Relaxed surfaces of Cu2InAlTe4 (I-4)

Miller indices refer to the conventional cell with roughly a = 6.2 Å, c = 12.3 Å. A slab's termination, or an adsorbate's site, needn't be the most stable one. Unless it was free, the lattice is the bulk crystal's, which may come from another functional.

A (101) slab (3 Al, 6 Cu, 3 In and 12 Te atoms), relaxed in r2SCAN+rVV10 with the first 10 atoms held:
24
Lattice="6.1064 0 0 -3.0532 6.8133 0 0 0 30.1223" pbc="T T F"
Cu 3.053 2.723 12.034
Te 1.449 0.794 12.629
In 0 5.445 13.399
Te 4.449 3.307 14.122
Al 0 1.354 14.764
Te 1.605 6.122 15.592
Cu 3.053 4.077 16.129
Te 1.657 2.008 16.712
Cu 0 6.799 17.493
Te -1.605 4.871 18.088
Te 1.363 3.532 7.16
In 2.614 1.563 8.54
Te -1.736 5.971 8.471
Al 0.003 4.164 9.258
Te 4.745 2.056 10.204
Cu -2.959 6.766 10.587
Te 1.653 4.763 11.251
In 0.008 2.723 18.874
Te 4.487 0.517 19.544
Al 3.143 5.42 20.305
Te 1.714 3.307 21.043
Cu 2.661 0.782 21.209
Cu -0.004 4.957 21.708
Te -1.927 6.183 22.559

A (100) slab (8 Al, 16 Cu, 8 In and 32 Te atoms), relaxed in r2SCAN+rVV10:
64
Lattice="12.1818 0 0 0 12.2127 0 0 0 26.3967" pbc="T T F"
Te 1.123 2.132 7.208
Te 11.34 4.222 7.23
Te 1.123 8.238 7.208
Te 11.34 10.329 7.23
In 4.702 4.756 8.489
In 4.702 10.862 8.489
Cu 0.14 0.181 8.579
Cu 0.14 6.287 8.579
Cu 2.711 2.819 9
Cu 2.711 8.926 9
Al 9.747 3.407 9.098
Al 9.747 9.513 9.098
Te 7.682 4.638 9.916
Te 7.682 10.745 9.916
Te 4.614 1.5 10.046
Te 4.614 7.606 10.046
Te 10.67 1.267 10.202
Te 1.667 4.868 10.15
Te 10.67 7.373 10.202
Te 1.667 10.975 10.15
Cu 6.195 3.103 11.397
Cu 6.195 9.209 11.397
In 0.149 3.031 11.702
Cu 9.136 5.881 11.663
In 0.149 9.138 11.702
Cu 9.136 11.987 11.663
Al 3.179 0.179 11.778
Al 3.179 6.285 11.778
Te 7.727 1.569 12.855
Te 7.727 7.675 12.855
Te 4.629 4.462 13.015
Te 4.629 10.569 13.015
Te 10.72 4.688 13.307
Te 10.72 10.794 13.307
Te 1.636 1.475 13.467
Te 1.636 7.581 13.467
Al 9.27 2.865 14.544
Al 9.27 8.971 14.544
In 6.24 0.013 14.619
In 6.24 6.119 14.619
Cu 3.045 3.27 14.658
Cu 3.045 9.376 14.658
Cu 0.105 6.047 14.925
Cu 0.105 12.154 14.925
Te 4.579 1.777 16.12
Te 4.579 7.883 16.12
Te 7.758 4.282 16.171
Te 7.758 10.388 16.171
Te 10.705 1.544 16.276
Te 10.705 7.65 16.276
Te 1.591 4.512 16.405
Te 1.591 10.618 16.405
Al 3.656 5.744 17.224
Al 3.656 11.85 17.224
Cu 8.802 0.225 17.322
Cu 8.802 6.331 17.322
Cu 6.231 2.863 17.743
Cu 6.231 8.97 17.743
In 10.793 4.395 17.833
In 10.793 10.501 17.833
Te 7.214 0.912 19.114
Te 5.249 4.928 19.092
Te 7.214 7.019 19.114
Te 5.249 11.035 19.092

A (101) slab (3 Al, 6 Cu, 3 In and 12 Te atoms), relaxed in r2SCAN+rVV10 with the first 11 atoms held:
24
Lattice="6.1064 0 0 -3.0532 6.8133 0 0 0 30.1805" pbc="T T F"
Te 1.605 6.122 12.093
Cu 3.053 4.077 12.629
Te 1.657 2.008 13.212
Cu 0 6.799 13.994
Te -1.605 4.871 14.588
In 0 2.709 15.358
Te 4.449 0.57 16.081
Al 3.053 5.431 16.723
Te 1.605 3.385 17.552
Cu 3.053 1.341 18.088
Te -1.396 6.085 18.671
Te 1.262 4.602 7.363
Cu 2.986 6 8.309
Cu 2.712 3.289 8.907
Te 1.53 0.845 9.16
In 0.158 5.441 9.773
Te 4.521 3.363 10.642
Al 0.01 1.329 11.264
Cu 0.089 4.135 19.5
Te 4.625 2.119 19.969
In 3.054 6.671 20.881
Al 2.606 2.472 21.527
Te 1.298 4.67 21.713
Te 1.678 0.617 22.955

A (110) slab (3 Al, 6 Cu, 3 In and 12 Te atoms), relaxed in r2SCAN+rVV10 with the first 8 atoms held:
24
Lattice="7.4661 0 0 -2.4719 7.045 0 0 0 25.3197" pbc="T T F"
Te 3.771 2.574 11.488
Cu 3.733 0 11.636
Al -1.236 3.523 11.636
Te -1.155 6.157 11.783
Cu 0 0 13.794
Te -0.132 2.559 13.832
In 2.497 3.523 13.794
Te 2.536 6.323 13.757
Te 3.753 2.754 7.062
Te -1.211 6.212 7.139
Cu 5.862 3.81 7.935
Al 3.393 0.424 7.968
Cu 2.626 3.335 9.288
Te 0.086 2.781 9.489
Te 2.359 5.98 9.543
In 4.944 7.025 9.477
Te -1.203 5.996 15.786
Al 1.217 7.025 15.947
Te 3.84 2.617 16.083
Cu -1.105 3.357 16.117
In 7.135 0.468 17.451
Cu 2.09 3.741 17.474
Te 2.324 6.173 18.149
Te -0.056 2.949 18.426

A (102) slab (5 Al, 10 Cu, 5 In and 20 Te atoms), relaxed in r2SCAN+rVV10 with the first 8 atoms held:
40
Lattice="6.1064 0 0 0 17.2495 0 0 0 23.2043" pbc="T T F"
Te 4.502 2.273 11.537
Te 4.711 6.456 11.482
Cu 0 4.291 11.583
Cu 0 8.603 11.583
Al 0 12.915 11.583
Te 4.449 14.97 11.593
In 0 17.228 11.583
Te 4.658 10.712 11.722
Te 4.577 10.758 6.942
Te 4.418 1.92 7.046
Te 4.409 14.963 7.063
Te 4.352 6.551 7.179
Cu 5.598 8.652 7.829
Cu 5.605 12.871 7.833
Al 5.595 17.005 7.896
In 5.596 4.224 8.001
Cu 3.17 2.113 9.322
In 3.164 10.841 9.276
Cu 3.179 15.07 9.325
Te 1.655 17.222 9.308
Al 3.012 6.546 9.435
Te 1.46 13.09 9.398
Te 1.413 8.594 9.456
Te 1.699 4.225 9.623
Te 1.57 8.752 13.621
Te 1.368 4.117 13.737
Te 1.666 12.964 13.658
Al 3.094 2.083 13.836
In 3.04 6.314 13.755
Cu 3.138 10.831 13.809
Cu 3.241 15.086 13.887
Te 1.609 17.14 13.87
Al 5.67 8.643 15.206
Cu 5.605 0.047 15.276
Cu 5.564 4.276 15.337
In 5.551 13.097 15.312
Te 4.419 2.161 16.012
Te 4.605 6.481 16.1
Te 4.377 10.671 16.101
Te 4.352 15.318 16.193
